Relaxed structures from a DFT study of the bcc W(110) / about 7 Å of melt-quenched WO2 / bcc W(110) junction

They can include metastable forms and reference structures, such as a clean host or a free molecule. Learned potentials proposed many of the starting structures, and made any amorphous part.

The stack (O32W136), relaxed in r2SCAN under constraints:
168
Lattice="8.9633 0 0 -4.4816 9.507 0 0 0 41" pbc="T T F"
W 2.241 0 6.5
W 6.722 0 6.5
W 0 1.584 6.5
W 4.482 1.584 6.5
W 2.241 3.169 6.5
W 6.722 3.169 6.5
W 0 4.753 6.5
W 4.482 4.753 6.5
W -2.241 6.338 6.5
W 2.241 6.338 6.5
W 0 7.922 6.5
W 4.482 7.922 6.5
W 0 0 8.741
W 4.482 0 8.741
W 2.241 1.584 8.741
W 6.722 1.584 8.741
W 0 3.169 8.741
W 4.482 3.169 8.741
W -2.241 4.753 8.741
W 2.241 4.753 8.741
W 0 6.338 8.741
W 4.482 6.338 8.741
W -2.241 7.922 8.741
W 2.241 7.922 8.741
W 2.229 0.001 10.972
W 6.725 -0.001 10.996
W -0.011 1.581 10.996
W 4.49 1.584 10.982
W 2.238 3.165 10.987
W 6.727 3.161 10.988
W 0.009 4.748 10.985
W 4.479 4.754 10.988
W -2.243 6.335 10.981
W 2.245 6.34 10.986
W 0 7.925 10.984
W 4.476 7.928 10.995
W 4.461 0.006 13.178
W 2.219 1.579 13.192
W -0.02 3.149 13.241
W 4.484 3.189 13.214
W -2.228 4.733 13.204
W 2.241 4.77 13.224
W 0.013 6.334 13.195
W 4.474 6.34 13.243
W -2.255 7.916 13.206
W 6.72 1.578 13.264
W 2.236 7.941 13.261
W 4.46 9.502 13.273
W -2.199 6.358 15.323
W 4.422 1.589 15.378
W 2.199 3.121 15.425
W 4.554 4.742 15.433
W 2.172 6.255 15.441
W 6.742 3.151 15.517
W -0.065 4.781 15.458
W -0.007 7.933 15.466
W -2.305 9.444 15.453
W 2.123 9.43 15.502
W 0.07 1.687 15.573
W 4.4 7.957 15.551
O 2.915 4.699 16.675
O 5.23 6.403 16.733
O 3.272 8.835 17.125
O -1.119 2.46 17.203
O 5.671 3.836 17.18
O 0.285 4.745 17.48
W -2.453 7.792 17.567
W 4.281 0.312 17.662
W 1.836 1.273 17.704
W 3.819 3.073 17.749
W 0.33 6.797 17.725
W -1.501 4.114 18.126
O 2.345 6.636 18.442
O -1.444 6.083 18.452
O 2.101 2.936 18.742
O 0.881 8.435 18.712
O -1.749 9.16 18.746
O 4.789 1.76 18.784
O 4.027 4.628 19.036
O 4.841 7.867 19.011
W 2.942 8.481 19.094
O 0.685 1.017 19.324
O 7.213 0.881 19.613
O 6.338 3.769 19.625
O -0.329 3.47 19.677
W 2.839 5.546 20.028
W 1.121 2.382 20.479
O 1.049 6.024 20.582
W 7.24 2.432 20.687
W 4.343 7.455 20.912
O 2.659 1.172 20.967
O -2.778 6.651 21.036
O 2.531 3.852 21.087
O -0.044 8.611 21.131
O 2.463 8.338 21.237
O 5.316 2.053 21.446
W 5.799 0.236 22.129
O -3.532 9.057 22.14
W 3.509 2.386 22.244
O -1.517 3.842 22.188
W -1.679 5.773 22.212
W 0.667 7.033 22.194
O 7.503 1.235 22.293
O 0.868 2.399 22.325
W -1.6 9.028 22.252
O 4.352 7.044 23.022
O 4.494 4.022 23.059
O 2.117 5.71 23.096
W -3.804 8.764 24.177
W 7.456 0.934 24.327
W 0.79 2.448 24.271
W -1.449 4.019 24.347
W 5.311 5.63 24.257
W 2.991 0.913 24.436
W 5.217 2.567 24.448
W 2.901 4.116 24.4
W -1.526 7.241 24.407
W 2.862 7.2 24.379
W 0.717 8.804 24.433
W 0.608 5.622 24.477
W 0.701 0.881 26.572
W 5.19 0.898 26.635
W 2.927 2.504 26.625
W 7.452 2.467 26.589
W 0.69 4.041 26.633
W 5.184 4.073 26.602
W -1.571 5.635 26.63
W 2.942 5.666 26.588
W 5.168 7.225 26.576
W -1.56 8.818 26.635
W 2.946 8.819 26.594
W 0.673 7.22 26.658
W 2.925 0.89 28.85
W 7.418 0.886 28.842
W 0.683 2.468 28.846
W 5.178 2.481 28.847
W -1.555 4.055 28.848
W 0.69 5.641 28.848
W 5.165 5.652 28.839
W 2.933 7.23 28.848
W -3.796 8.814 28.836
W 2.934 4.059 28.853
W -1.561 7.229 28.852
W 0.691 8.821 28.858
W 0.688 0.891 31.093
W 5.169 0.891 31.093
W 2.928 2.476 31.093
W 7.41 2.476 31.093
W 0.688 4.06 31.093
W 5.169 4.06 31.093
W -1.553 5.645 31.093
W 2.928 5.645 31.093
W 0.688 7.229 31.093
W 5.169 7.229 31.093
W -1.553 8.814 31.093
W 2.928 8.814 31.093
W 2.928 0.891 33.334
W 7.41 0.891 33.334
W 0.688 2.476 33.334
W 5.169 2.476 33.334
W -1.553 4.06 33.334
W 2.928 4.06 33.334
W 0.688 5.645 33.334
W 5.169 5.645 33.334
W -1.553 7.229 33.334
W 2.928 7.229 33.334
W -3.794 8.814 33.334
W 0.688 8.814 33.334

The stack (O32W136), relaxed in r2SCAN under constraints:
168
Lattice="8.9633 0 0 -4.4816 9.507 0 0 0 41" pbc="T T F"
W 2.241 0 6.5
W 6.722 0 6.5
W 0 1.584 6.5
W 4.482 1.584 6.5
W 2.241 3.169 6.5
W 6.722 3.169 6.5
W 0 4.753 6.5
W 4.482 4.753 6.5
W -2.241 6.338 6.5
W 2.241 6.338 6.5
W 0 7.922 6.5
W 4.482 7.922 6.5
W 0 0 8.741
W 4.482 0 8.741
W 2.241 1.584 8.741
W 6.722 1.584 8.741
W 0 3.169 8.741
W 4.482 3.169 8.741
W -2.241 4.753 8.741
W 2.241 4.753 8.741
W 0 6.338 8.741
W 4.482 6.338 8.741
W -2.241 7.922 8.741
W 2.241 7.922 8.741
W -0.003 1.586 10.984
W 4.487 1.585 10.991
W 2.247 3.168 10.995
W 6.719 3.169 10.99
W 0.005 4.741 10.994
W 4.479 4.746 10.995
W -2.241 6.329 10.991
W 2.24 6.331 10.983
W -0.001 7.913 10.98
W 4.486 7.921 10.983
W -2.239 9.506 10.976
W 2.241 9.505 10.982
W 0.001 0.01 13.211
W 4.487 0.008 13.213
W 2.228 1.598 13.206
W 6.749 1.601 13.228
W 0.019 3.182 13.236
W -2.235 4.764 13.234
W 0.019 6.342 13.225
W 4.465 6.334 13.204
W -2.251 7.909 13.201
W 2.254 7.929 13.197
W 4.487 3.153 13.259
W 2.251 4.734 13.253
W 4.496 1.5 15.384
W -2.273 6.331 15.366
W 2.307 6.396 15.397
W 0.001 7.904 15.414
W -2.239 9.499 15.393
W -0.005 1.583 15.487
W 6.754 3.195 15.488
W 0.046 4.754 15.544
W 4.508 7.92 15.491
W 2.228 9.479 15.453
W 2.261 3.16 15.583
W 4.526 4.755 15.564
O -0.67 6.295 16.664
O 3.445 3.68 17.272
O 1.822 7.071 17.271
O 4.686 7.798 17.521
W 2.488 1.371 17.64
W 8.646 0.183 17.728
W 6.362 1.946 17.661
W 0.184 3.096 17.717
W -2.321 8.282 17.69
W 2.192 5.191 17.777
O 4.472 1.134 17.896
W 1.21 8.897 17.933
W 5.289 4.921 18.045
O -0.474 7.961 18.543
O -2.361 6.117 18.576
W -0.412 5.65 18.683
O 7.98 1.778 18.771
O 5.722 3.353 18.86
O 3.848 5.542 18.949
O 2.682 8.865 18.98
O 1.629 2.311 19.112
O 1.375 5.893 19.508
O -3.103 8.55 19.619
W 0.973 3.991 20.055
O -0.738 4.902 20.467
O 5.353 1.301 20.603
O 2.826 4.124 20.85
O -1.417 9.467 21.216
W -3.032 8.386 21.408
O 0.525 2.668 21.473
O 5.631 4.796 21.521
O 4.33 7.122 21.509
O 8.71 0 21.647
W 4.734 0.302 21.835
W 3.9 5.16 21.823
O -1.988 6.941 21.76
O 1.169 8.188 21.786
W -0.578 1.762 22.57
W -1.627 5.201 22.593
W 2.976 8.214 22.596
O 6.689 0.623 22.846
O 7.176 3.218 22.782
O 0.252 5.116 22.81
O 2.589 6.25 22.815
O 4.132 1.312 23.304
O -2.926 9.063 23.273
O 3.869 4.129 23.353
O -0.779 8.182 23.777
W 0.498 5.01 24.744
W 2.81 0.264 24.788
W 7.227 3.418 24.85
W 2.78 6.659 24.83
W 4.966 8.255 24.829
W 7.274 0.302 24.893
W 0.559 1.922 24.92
W 5.082 5.026 24.91
W -1.725 6.642 24.9
W 2.713 3.505 24.985
W 5.045 1.83 25.066
W 0.668 8.14 25.083
W 0.564 0.272 27.102
W 5.03 0.298 27.143
W 2.779 1.885 27.121
W 0.522 3.462 27.143
W 5.046 3.479 27.132
W 2.77 5.036 27.104
W -1.689 5.057 27.111
W 0.553 6.618 27.139
W 5.017 6.63 27.104
W -1.705 8.233 27.132
W 7.286 1.883 27.17
W 2.827 8.213 27.191
W 2.794 0.292 29.358
W 7.275 0.292 29.366
W 0.556 1.876 29.37
W 5.029 1.877 29.38
W 2.794 3.463 29.364
W 7.268 3.464 29.378
W 0.55 5.034 29.373
W 5.03 5.053 29.361
W -1.693 6.63 29.364
W 2.792 6.629 29.373
W 0.55 8.203 29.384
W 5.041 8.219 29.37
W 0.552 0.294 31.615
W 5.034 0.294 31.615
W 2.793 1.879 31.615
W 7.275 1.879 31.615
W 0.552 3.463 31.615
W 5.034 3.463 31.615
W -1.689 5.047 31.615
W 2.793 5.047 31.615
W 0.552 6.632 31.615
W 5.034 6.632 31.615
W -1.689 8.216 31.615
W 2.793 8.216 31.615
W 2.793 0.294 33.856
W 7.275 0.294 33.856
W 0.552 1.879 33.856
W 5.034 1.879 33.856
W 2.793 3.463 33.856
W 7.275 3.463 33.856
W 0.552 5.047 33.856
W 5.034 5.047 33.856
W -1.689 6.632 33.856
W 2.793 6.632 33.856
W 0.552 8.216 33.856
W 5.034 8.216 33.856

The stack (O32W136), relaxed in r2SCAN under constraints:
168
Lattice="8.9633 0 0 -4.4816 9.507 0 0 0 41" pbc="T T F"
W 2.241 0 6.5
W 6.722 0 6.5
W 0 1.584 6.5
W 4.482 1.584 6.5
W 2.241 3.169 6.5
W 6.722 3.169 6.5
W 0 4.753 6.5
W 4.482 4.753 6.5
W -2.241 6.338 6.5
W 2.241 6.338 6.5
W 0 7.922 6.5
W 4.482 7.922 6.5
W 0 0 8.741
W 4.482 0 8.741
W 2.241 1.584 8.741
W 6.722 1.584 8.741
W 0 3.169 8.741
W 4.482 3.169 8.741
W -2.241 4.753 8.741
W 2.241 4.753 8.741
W 0 6.338 8.741
W 4.482 6.338 8.741
W -2.241 7.922 8.741
W 2.241 7.922 8.741
W 2.238 0.003 10.988
W 6.717 0 10.993
W -0.001 1.593 10.983
W 4.474 1.583 10.99
W 2.246 3.169 10.982
W 6.722 3.16 10.983
W 4.489 4.748 10.985
W -0.002 4.753 10.991
W -2.231 6.336 10.98
W 2.236 6.333 10.986
W 0.005 7.924 10.993
W 4.472 7.92 10.98
W 8.947 0.002 13.2
W 2.236 1.589 13.236
W 6.698 1.587 13.234
W -0.008 3.177 13.222
W 4.476 3.165 13.237
W 6.72 4.75 13.22
W 2.23 4.77 13.227
W 4.487 6.33 13.17
W -2.23 7.926 13.179
W 0.001 6.34 13.259
W 2.214 7.928 13.257
W -0.008 9.487 13.254
W 4.523 7.91 15.347
W 2.134 0.01 15.449
W 2.216 3.184 15.439
W -2.308 6.391 15.354
W -0.07 1.587 15.454
W 6.722 3.163 15.464
W -0.008 4.755 15.532
W 4.444 4.755 15.469
W 2.338 6.36 15.458
W 2.209 9.474 15.492
W 4.427 1.464 15.551
W -0.156 7.932 15.56
O 0.854 6.278 16.837
O 3.049 7.998 16.779
O 0.65 9.391 16.838
O -1.484 6.95 17.286
W 8.72 0.037 17.477
O 6.633 3.024 17.506
W 2.074 1.674 17.585
W 4.536 3.066 17.583
W -2.298 5.043 17.564
W 1.985 4.574 17.694
W -0.268 3.042 17.917
W -0.206 5.922 18.568
O 2.989 0.239 18.784
O 0.445 1.36 18.806
O 2.948 3.204 18.835
O 5.153 1.744 18.986
O 5.401 4.526 18.991
O 3.073 5.784 18.986
O 0.42 7.726 19.139
O 2.467 9.463 19.283
W 4.649 0.041 19.358
O 4.913 8.271 19.489
O -0.989 3.113 19.924
W 4.093 4.977 20.255
O -0.909 5.763 20.316
W 3.703 9.036 20.498
O 5.369 5.936 21.15
O 4.446 0.175 21.166
O 3.991 3.409 21.327
O -0.222 1.01 21.402
O 2.635 5.482 21.566
O -1.871 7.987 21.577
W -0.959 2.809 21.684
O 2.972 7.967 21.742
W -1.795 6.167 21.881
O 6.301 2.13 21.975
O 0.723 3.545 22.04
W 2.993 0.01 22.658
W 2.476 3.884 22.722
O -1.735 4.406 22.699
O -0.05 6.401 22.797
O 2.449 1.876 22.87
W 4.592 2.127 22.874
W 1.878 6.679 22.878
O -3.294 9.211 23.4
O -2.806 6.586 23.717
O -0.646 2.05 23.755
O 1.015 8.298 23.791
W 4.634 0.273 24.941
W 0.077 0.355 24.923
W -2.115 5.005 24.942
W 2.463 1.935 25.017
W 4.609 3.497 25.036
W 2.367 5.095 24.998
W 0.121 6.648 24.987
W -2.158 8.307 24.959
W 6.751 1.906 25.092
W 0.152 3.494 25.06
W 4.594 6.611 25.078
W 2.517 8.249 25.14
W 2.367 0.332 27.212
W 0.134 1.917 27.208
W 6.846 3.488 27.237
W 0.125 5.076 27.233
W 4.607 5.099 27.238
W -2.098 6.645 27.218
W 0.099 8.246 27.238
W 4.656 8.252 27.222
W 6.85 0.342 27.252
W 4.583 1.908 27.267
W 2.371 3.515 27.271
W 2.345 6.688 27.267
W 0.127 0.33 29.479
W 4.6 0.326 29.477
W 2.351 1.912 29.476
W 6.852 1.916 29.479
W 0.118 3.503 29.483
W 4.606 3.497 29.489
W -2.12 5.082 29.476
W 2.364 5.081 29.488
W 0.117 6.667 29.482
W 4.608 6.667 29.472
W -2.118 8.251 29.475
W 2.366 8.256 29.477
W 2.362 0.332 31.724
W 6.844 0.332 31.724
W 0.121 1.916 31.724
W 4.603 1.916 31.724
W 2.362 3.501 31.724
W 6.844 3.501 31.724
W 0.121 5.085 31.724
W 4.603 5.085 31.724
W -2.12 6.67 31.724
W 2.362 6.67 31.724
W 0.121 8.254 31.724
W 4.603 8.254 31.724
W 0.121 0.332 33.965
W 4.603 0.332 33.965
W 2.362 1.916 33.965
W 6.844 1.916 33.965
W 0.121 3.501 33.965
W 4.603 3.501 33.965
W -2.12 5.085 33.965
W 2.362 5.085 33.965
W 0.121 6.67 33.965
W 4.603 6.67 33.965
W -2.12 8.254 33.965
W 2.362 8.254 33.965

The stack (O32W136, net moment 0.4 μB), relaxed in r2SCAN under constraints:
168
Lattice="8.9633 0 0 -4.4816 9.507 0 0 0 41" pbc="T T F"
W 2.241 0 6.5
W 6.722 0 6.5
W 0 1.584 6.5
W 4.482 1.584 6.5
W 2.241 3.169 6.5
W 6.722 3.169 6.5
W 0 4.753 6.5
W 4.482 4.753 6.5
W -2.241 6.338 6.5
W 2.241 6.338 6.5
W 0 7.922 6.5
W 4.482 7.922 6.5
W 0 0 8.741
W 4.482 0 8.741
W 2.241 1.584 8.741
W 6.722 1.584 8.741
W 0 3.169 8.741
W 4.482 3.169 8.741
W -2.241 4.753 8.741
W 2.241 4.753 8.741
W 0 6.338 8.741
W 4.482 6.338 8.741
W -2.241 7.922 8.741
W 2.241 7.922 8.741
W 2.229 0.001 10.971
W 6.725 -0.001 10.996
W -0.012 1.581 10.996
W 4.49 1.584 10.981
W 2.237 3.165 10.987
W 6.726 3.161 10.989
W 0.008 4.748 10.985
W 4.478 4.755 10.988
W -2.243 6.334 10.981
W 2.244 6.34 10.986
W 0 7.925 10.984
W 4.475 7.928 10.995
W 4.459 0.005 13.177
W 2.218 1.579 13.191
W -0.022 3.149 13.241
W 4.482 3.189 13.214
W -2.23 4.733 13.203
W 2.24 4.77 13.224
W 0.012 6.333 13.195
W 4.473 6.34 13.242
W -2.256 7.916 13.206
W 6.718 1.577 13.265
W 2.235 7.941 13.261
W 4.458 9.501 13.273
W -2.201 6.357 15.324
W 4.418 1.589 15.378
W 2.195 3.121 15.425
W 4.551 4.742 15.433
W 2.17 6.254 15.44
W 6.739 3.151 15.518
W -0.068 4.782 15.459
W -0.009 7.934 15.466
W -2.308 9.443 15.453
W 2.121 9.43 15.502
W 0.068 1.687 15.575
W 4.399 7.956 15.55
O 2.912 4.697 16.676
O 5.227 6.403 16.734
O 3.27 8.836 17.123
O -1.128 2.459 17.198
O 5.663 3.836 17.178
O 0.281 4.747 17.481
W -2.456 7.792 17.568
W 4.28 0.314 17.664
W 1.834 1.274 17.705
W 3.815 3.07 17.744
W 0.329 6.8 17.725
W -1.504 4.118 18.126
O 2.345 6.638 18.443
O -1.443 6.097 18.453
O 2.098 2.937 18.741
O 0.88 8.435 18.711
O -1.751 9.162 18.745
O 4.787 1.761 18.786
O 4.014 4.631 19.042
O 4.843 7.882 19.006
W 2.944 8.479 19.094
O 0.682 1.018 19.325
O 7.206 0.876 19.615
O 6.337 3.775 19.626
O -0.332 3.47 19.679
W 2.835 5.548 20.031
W 1.118 2.383 20.48
O 1.053 6.012 20.581
W 7.236 2.432 20.685
W 4.349 7.471 20.92
O 2.657 1.173 20.967
O -2.749 6.688 21.047
O 2.532 3.848 21.09
O -0.046 8.61 21.131
O 2.444 8.32 21.237
O 5.316 2.061 21.44
W 5.79 0.241 22.133
O -3.534 9.063 22.135
W 3.513 2.385 22.242
O -1.517 3.842 22.189
W -1.672 5.773 22.21
W 0.678 7.041 22.201
W -1.6 9.03 22.25
O 7.499 1.23 22.291
O 0.863 2.398 22.325
O 4.36 7.052 23.029
O 4.496 4.022 23.058
O 2.124 5.713 23.091
W -3.803 8.764 24.176
W 7.458 0.934 24.329
W 0.791 2.447 24.27
W -1.448 4.019 24.348
W 5.314 5.628 24.258
W 2.993 0.913 24.436
W 5.219 2.565 24.448
W 2.903 4.114 24.398
W -1.523 7.24 24.405
W 2.864 7.198 24.382
W 0.718 8.805 24.434
W 0.612 5.621 24.474
W 0.703 0.882 26.573
W 5.191 0.899 26.636
W 2.928 2.505 26.624
W 7.453 2.467 26.589
W 0.691 4.041 26.632
W 5.185 4.073 26.602
W -1.569 5.635 26.629
W 2.943 5.666 26.588
W 5.17 7.226 26.576
W -1.559 8.819 26.635
W 2.947 8.82 26.594
W 0.674 7.22 26.658
W 2.925 0.89 28.85
W 7.419 0.886 28.843
W 0.684 2.468 28.846
W 5.179 2.481 28.847
W -1.555 4.055 28.848
W 0.691 5.641 28.848
W 5.166 5.652 28.839
W 2.934 7.229 28.847
W -3.795 8.814 28.836
W 2.934 4.058 28.853
W -1.56 7.229 28.852
W 0.691 8.821 28.858
W 0.688 0.891 31.093
W 5.169 0.891 31.093
W 2.928 2.476 31.093
W 7.41 2.476 31.093
W 0.688 4.06 31.093
W 5.169 4.06 31.093
W -1.553 5.645 31.093
W 2.928 5.645 31.093
W 0.688 7.229 31.093
W 5.169 7.229 31.093
W -1.553 8.814 31.093
W 2.928 8.814 31.093
W 2.928 0.891 33.334
W 7.41 0.891 33.334
W 0.688 2.476 33.334
W 5.169 2.476 33.334
W -1.553 4.06 33.334
W 2.928 4.06 33.334
W 0.688 5.645 33.334
W 5.169 5.645 33.334
W -1.553 7.229 33.334
W 2.928 7.229 33.334
W -3.794 8.814 33.334
W 0.688 8.814 33.334

One of the parted halves (O12W66), relaxed in r2SCAN with the first 24 atoms held:
78
Lattice="8.9633 0 0 -4.4816 9.507 0 0 0 41" pbc="T T F"
W 2.241 0 6.5
W 6.722 0 6.5
W 0 1.584 6.5
W 4.482 1.584 6.5
W 2.241 3.169 6.5
W 6.722 3.169 6.5
W 0 4.753 6.5
W 4.482 4.753 6.5
W -2.241 6.338 6.5
W 2.241 6.338 6.5
W 0 7.922 6.5
W 4.482 7.922 6.5
W 0 0 8.741
W 4.482 0 8.741
W 2.241 1.584 8.741
W 6.722 1.584 8.741
W 0 3.169 8.741
W 4.482 3.169 8.741
W -2.241 4.753 8.741
W 2.241 4.753 8.741
W 0 6.338 8.741
W 4.482 6.338 8.741
W -2.241 7.922 8.741
W 2.241 7.922 8.741
W 2.226 0.004 10.972
W 6.73 -0.001 10.987
W -0.012 1.583 11.002
W 4.487 1.589 10.986
W 2.235 3.167 10.992
W 6.728 3.162 10.988
W 0.008 4.744 10.987
W 4.479 4.757 10.987
W -2.237 6.335 10.98
W 2.241 6.337 10.985
W 0.002 7.924 10.982
W 4.479 7.924 10.99
W 4.456 0.013 13.155
W 2.218 1.599 13.223
W 4.475 3.187 13.212
W -2.226 4.729 13.2
W 2.242 4.766 13.243
W 0.014 6.326 13.197
W 4.484 6.337 13.227
W -2.251 7.914 13.202
W 2.244 7.93 13.239
W 8.962 -0.001 13.264
W 6.719 1.584 13.277
W -0.004 3.148 13.258
W -2.184 6.314 15.347
W 4.45 1.631 15.436
W 4.57 4.787 15.439
W -0.009 7.948 15.395
W 2.131 9.44 15.407
W -2.236 9.486 15.443
W 6.691 3.146 15.463
W 2.215 3.164 15.477
W -0.011 4.753 15.456
W 2.196 6.257 15.46
W 4.432 7.957 15.526
W 0.027 1.598 15.65
O 3.674 9.436 16.697
O 3.026 4.717 16.791
O 5.253 6.49 16.834
O 7.646 2.674 17.245
O 0.152 4.738 17.521
W -2.32 7.803 17.493
W 4.47 0.237 17.706
W 2.138 1.34 17.692
W 4.167 3.072 17.699
W 0.116 6.771 17.661
W -1.502 4.135 18.473
O 5.615 4.098 18.542
O 5.143 1.618 18.72
O 2.519 2.885 18.728
O -1.534 6.109 18.682
O 0.815 8.089 18.675
O -1.708 9.216 18.76
O -0.923 3.546 19.951

One of the parted halves (O20W70), relaxed in r2SCAN with the first 24 atoms held:
90
Lattice="8.9633 0 0 -4.4816 9.507 0 0 0 41" pbc="T T F"
W 0.688 0.891 31.093
W 5.169 0.891 31.093
W 2.928 2.476 31.093
W 7.41 2.476 31.093
W 0.688 4.06 31.093
W 5.169 4.06 31.093
W -1.553 5.645 31.093
W 2.928 5.645 31.093
W 0.688 7.229 31.093
W 5.169 7.229 31.093
W -1.553 8.814 31.093
W 2.928 8.814 31.093
W 2.928 0.891 33.334
W 7.41 0.891 33.334
W 0.688 2.476 33.334
W 5.169 2.476 33.334
W -1.553 4.06 33.334
W 2.928 4.06 33.334
W 0.688 5.645 33.334
W 5.169 5.645 33.334
W -1.553 7.229 33.334
W 2.928 7.229 33.334
W -3.794 8.814 33.334
W 0.688 8.814 33.334
O 3.445 5.183 18.418
O 2.287 7.531 18.681
O 5.026 7.804 19.262
O 0.383 0.852 19.445
W 3.313 8.729 19.493
O 6.87 0.991 19.69
O -0.56 3.378 19.715
W 2.661 5.671 19.843
W 0.916 2.243 20.44
O 2.298 3.793 20.491
O 0.951 6.22 20.571
W 7.155 2.5 20.74
O 2.559 1.12 20.891
W 4.526 7.337 21.008
O 5.163 2.422 21.126
O -2.409 7.033 21.146
O 0.038 8.82 21.164
O 2.678 8.268 21.328
W 3.402 2.399 22.132
O -1.521 3.892 22.193
W -1.471 5.851 22.245
W 0.833 7.244 22.233
W -1.668 8.944 22.183
O -3.636 9.04 22.178
W 5.411 0.653 22.32
O 7.277 1.311 22.289
O 0.927 2.417 22.293
O 4.441 4.023 23.049
O 2.153 5.749 23.065
O 4.43 6.979 23.092
W -3.814 8.787 24.206
W 0.776 2.449 24.274
W -1.455 4.028 24.335
W 5.333 5.592 24.29
W 2.996 0.891 24.372
W 7.444 0.939 24.355
W 5.193 2.546 24.439
W 2.888 4.099 24.381
W -1.511 7.241 24.416
W 2.895 7.185 24.402
W 0.634 5.648 24.45
W 0.733 8.796 24.478
W 0.709 0.886 26.57
W 5.184 0.901 26.643
W 2.924 2.498 26.605
W 7.44 2.464 26.583
W 0.687 4.046 26.617
W 5.184 4.076 26.611
W -1.559 5.627 26.632
W 2.948 5.658 26.587
W 5.178 7.228 26.578
W -1.564 8.827 26.635
W 2.954 8.821 26.607
W 0.68 7.218 26.66
W 2.924 0.89 28.849
W 7.419 0.888 28.841
W 0.683 2.467 28.84
W 5.175 2.48 28.849
W 0.694 5.637 28.848
W 5.167 5.646 28.838
W 2.934 7.23 28.849
W -3.795 8.812 28.843
W -1.554 4.054 28.851
W 2.929 4.056 28.851
W -1.558 7.228 28.85
W 0.69 8.819 28.862

One of the parted halves (O12W68), relaxed in r2SCAN with the first 24 atoms held:
80
Lattice="8.9633 0 0 -4.4816 9.507 0 0 0 41" pbc="T T F"
W 2.241 0 6.5
W 6.722 0 6.5
W 0 1.584 6.5
W 4.482 1.584 6.5
W 2.241 3.169 6.5
W 6.722 3.169 6.5
W 0 4.753 6.5
W 4.482 4.753 6.5
W -2.241 6.338 6.5
W 2.241 6.338 6.5
W 0 7.922 6.5
W 4.482 7.922 6.5
W 0 0 8.741
W 4.482 0 8.741
W 2.241 1.584 8.741
W 6.722 1.584 8.741
W 0 3.169 8.741
W 4.482 3.169 8.741
W -2.241 4.753 8.741
W 2.241 4.753 8.741
W 0 6.338 8.741
W 4.482 6.338 8.741
W -2.241 7.922 8.741
W 2.241 7.922 8.741
W 2.237 0.003 10.981
W -0.005 1.59 10.977
W 4.479 1.591 10.986
W 2.245 3.17 10.986
W 6.72 3.167 10.989
W 4.488 4.744 10.999
W -0.001 4.756 10.991
W -2.238 6.332 10.986
W 2.238 6.325 10.987
W 0.003 7.922 10.981
W 4.472 7.909 10.979
W 2.237 9.504 10.986
W 4.465 0.013 13.203
W 2.233 1.6 13.223
W 6.706 1.6 13.236
W -0.007 3.197 13.219
W -0.01 6.34 13.239
W 4.481 6.314 13.2
W -2.246 7.914 13.171
W 2.22 7.918 13.244
W 4.47 9.499 13.18
W 4.474 3.168 13.265
W 2.247 4.77 13.265
W 6.714 4.754 13.266
W 4.546 7.868 15.338
W -0.043 1.576 15.395
W -0.169 8.014 15.372
W -2.349 9.506 15.437
W 2.247 9.459 15.421
W 6.686 3.13 15.514
W 2.235 3.162 15.479
W 0.023 4.748 15.51
W 2.334 6.337 15.524
W -2.315 6.357 15.471
W 4.439 1.469 15.582
W 4.478 4.721 15.605
O 0.638 6.62 16.603
O 0.676 9.352 16.677
O 3.07 8.047 16.788
W 8.763 0.094 17.389
O -1.592 6.628 17.47
W 2.104 1.549 17.609
O 6.787 2.832 17.626
W -0.088 3.097 17.626
W 2.191 4.411 17.745
W 4.668 2.928 17.769
W -2.275 4.866 17.796
W 0.183 5.95 18.357
O 0.267 1.399 18.745
O 3.021 2.988 18.856
O 2.736 0.095 18.957
O 5.264 1.294 19.071
O 5.461 4.446 19.065
O 0.488 7.549 19.377
W -0.113 9.348 19.639
O -0.258 9.491 21.324

One of the parted halves (O20W68), relaxed in r2SCAN with the first 24 atoms held:
88
Lattice="8.9633 0 0 -4.4816 9.507 0 0 0 41" pbc="T T F"
W 2.362 0.332 31.724
W 6.844 0.332 31.724
W 0.121 1.916 31.724
W 4.603 1.916 31.724
W 2.362 3.501 31.724
W 6.844 3.501 31.724
W 0.121 5.085 31.724
W 4.603 5.085 31.724
W -2.12 6.67 31.724
W 2.362 6.67 31.724
W 0.121 8.254 31.724
W 4.603 8.254 31.724
W 0.121 0.332 33.965
W 4.603 0.332 33.965
W 2.362 1.916 33.965
W 6.844 1.916 33.965
W 0.121 3.501 33.965
W 4.603 3.501 33.965
W -2.12 5.085 33.965
W 2.362 5.085 33.965
W 0.121 6.67 33.965
W 4.603 6.67 33.965
W -2.12 8.254 33.965
W 2.362 8.254 33.965
O 4.012 4.855 18.839
O 2.423 9.43 19.063
O -1.124 3.205 19.938
O 4.199 7.427 20.128
O -0.097 5.887 20.25
W 4.317 5.458 20.377
W 3.256 8.954 20.46
O 6.124 5.777 20.563
O -0.334 0.894 21.156
O 4.236 3.832 21.523
O 2.672 5.645 21.493
W -1.229 6.125 21.469
W -0.922 2.788 21.562
O -1.308 8.076 21.55
O 2.062 8.323 21.639
O 6.312 2.077 21.945
O 0.829 3.475 21.91
O -1.562 4.441 22.413
W 2.531 3.937 22.635
W -1.461 9.5 22.715
O 2.523 1.911 22.834
W 4.642 2.17 22.851
O 0.021 6.337 22.936
W 1.924 6.752 22.93
O -3.291 9.232 23.352
O -2.82 6.588 23.741
O -0.608 2.011 23.757
O 0.943 8.261 23.9
W 4.625 0.297 24.947
W 0.081 0.354 24.911
W -2.194 8.284 24.938
W 2.471 1.953 25.007
W 0.125 3.491 25.033
W -2.12 5.075 24.957
W 2.382 5.062 25.002
W 0.149 6.615 25.018
W 6.758 1.919 25.071
W 4.627 3.501 25.052
W 4.579 6.6 25.068
W 2.522 8.255 25.141
W 2.365 0.333 27.202
W 0.135 1.919 27.195
W 6.854 3.491 27.237
W 0.13 5.066 27.246
W 4.605 5.095 27.247
W -2.1 6.641 27.217
W 0.095 8.253 27.248
W 4.653 8.25 27.226
W 6.853 0.35 27.254
W 4.589 1.914 27.265
W 2.368 3.51 27.261
W 2.346 6.686 27.269
W 0.128 0.331 29.477
W 4.599 0.328 29.479
W 2.351 1.91 29.471
W 6.853 1.917 29.476
W 0.121 3.502 29.482
W 4.604 3.497 29.487
W -2.121 5.08 29.478
W 2.365 5.08 29.49
W 0.115 6.667 29.483
W 4.609 6.67 29.474
W -2.12 8.252 29.478
W 2.365 8.258 29.478
